Relaxed point defects in CdTlCl3 (Pnma)

Each is one defect in a periodic cell, named by the atoms that it adds and removes. Nearby atoms may have rearranged, and its site needn't be the most stable one. Unless it was free, the lattice is the bulk crystal's, which may come from another functional.

Na in place of one Cd atom (Cd11Cl36NaTl12, charge -1), relaxed in r2SCAN+rVV10:
60
Lattice="8.8564 3.9424 0 0 11.8271 0 0 -3.9424 14.736" pbc="T T T"
Cl 5.908 8.842 0.024
Cl 5.864 12.796 0.04
Cl 5.921 4.949 0.081
Cd 1.493 4.908 0.842
Cd 1.48 8.884 0.834
Na 1.466 0.968 0.854
Cl 8.62 6.992 1.528
Cl 8.634 10.838 1.505
Cl 8.596 14.678 1.526
Tl 4.97 2.932 2.56
Tl 5.139 6.91 2.582
Tl 4.951 10.854 2.562
Cl 2.594 8.833 3.149
Cl 2.637 0.977 3.234
Cl 2.605 4.973 3.154
Cl 7.022 4.924 4.22
Cl 6.998 8.894 4.24
Cl 6.968 12.797 4.224
Tl 0.688 2.942 4.678
Tl 0.593 6.908 4.745
Tl 0.66 10.848 4.677
Cl 4.215 2.982 5.858
Cl 4.222 6.9 5.852
Cl 4.206 10.828 5.867
Cd 5.912 0.991 6.522
Cd 5.943 4.932 6.521
Cd 5.922 8.873 6.538
Cl 1.461 0.985 7.276
Cl 1.46 4.942 7.282
Cl 1.463 8.863 7.29
Cl 7.396 2.953 7.445
Cl 7.4 6.906 7.453
Cl 7.387 10.848 7.451
Cd 2.923 2.963 8.201
Cd 2.938 6.9 8.214
Cd 2.922 10.839 8.21
Cl 4.637 0.989 8.88
Cl 4.648 4.925 8.882
Cl 4.64 8.87 8.901
Tl 8.211 0.972 10.032
Tl 8.209 4.929 9.971
Tl 8.2 8.882 9.995
Cl 1.832 -0.977 10.501
Cl 1.808 2.961 10.477
Cl 1.841 6.88 10.505
Cl 6.297 2.958 11.594
Cl 6.241 6.901 11.581
Cl 6.231 10.828 11.632
Tl 3.793 0.992 12.18
Tl 3.799 4.914 12.175
Tl 3.716 8.865 12.237
Cl 0.2 -2.983 13.142
Cl 0.232 1.005 13.163
Cl 0.195 4.895 13.168
Cd 7.451 2.933 13.887
Cd 7.356 6.886 13.881
Cd 7.395 10.847 13.917
Cl 2.996 -0.911 14.633
Cl 2.99 6.806 14.623
Cl 2.96 2.954 14.675

Na in place of one Cd atom (Cd11Cl36NaTl12, charge +1), relaxed in r2SCAN+rVV10:
60
Lattice="8.8564 3.9424 0 0 11.8271 0 0 -3.9424 14.736" pbc="T T T"
Cl 5.837 4.832 -0.001
Cl 2.868 6.751 0.02
Cl 5.874 8.837 0.049
Na 1.101 0.742 0.622
Cl 3.122 2.645 0.723
Cd 1.522 8.859 0.814
Cd 1.141 5.056 1.067
Cl 8.574 6.877 1.493
Cl 8.514 14.596 1.519
Cl 8.454 10.977 1.553
Cl 2.86 1.647 2.448
Tl 5.207 10.785 2.498
Tl 4.955 6.877 2.575
Tl 5.736 3.114 2.721
Cl 2.602 8.922 3.141
Cl 2.517 4.964 3.181
Cl 7.032 8.867 4.207
Cl 7.146 5.058 4.334
Cl 7.117 12.81 4.31
Tl 0.692 6.931 4.837
Tl 0.643 -0.989 4.876
Tl 0.587 3.064 4.905
Cl 4.227 2.956 5.809
Cl 4.202 6.91 5.84
Cl 4.193 10.898 5.809
Cd 5.903 8.891 6.492
Cd 5.92 0.989 6.564
Cd 5.896 4.953 6.574
Cl 1.474 1.005 7.31
Cl 1.478 4.936 7.315
Cl 1.467 8.901 7.288
Cl 7.417 2.981 7.399
Cl 7.399 6.931 7.44
Cl 7.381 10.827 7.437
Cd 2.962 2.97 8.219
Cd 2.956 6.914 8.226
Cd 2.955 10.855 8.223
Cl 4.659 0.998 8.904
Cl 4.653 4.925 8.901
Cl 4.65 8.878 8.868
Tl 8.194 12.811 9.946
Tl 8.242 4.903 9.98
Tl 8.231 8.854 9.958
Cl 1.849 -0.995 10.514
Cl 1.856 2.912 10.519
Cl 1.846 6.892 10.506
Cl 6.213 6.857 11.534
Cl 6.209 10.799 11.503
Cl 6.201 2.95 11.576
Tl 3.802 0.987 12.067
Tl 3.778 8.8 12.088
Tl 3.726 4.904 12.189
Cl 0.093 -2.98 13.012
Cl 0.222 4.847 13.159
Cl 0.259 0.917 13.291
Cd 7.339 6.861 13.799
Cd 7.366 10.77 13.769
Cd 7.328 2.899 13.855
Cl 2.957 6.851 14.662
Cl 5.846 8.835 14.698
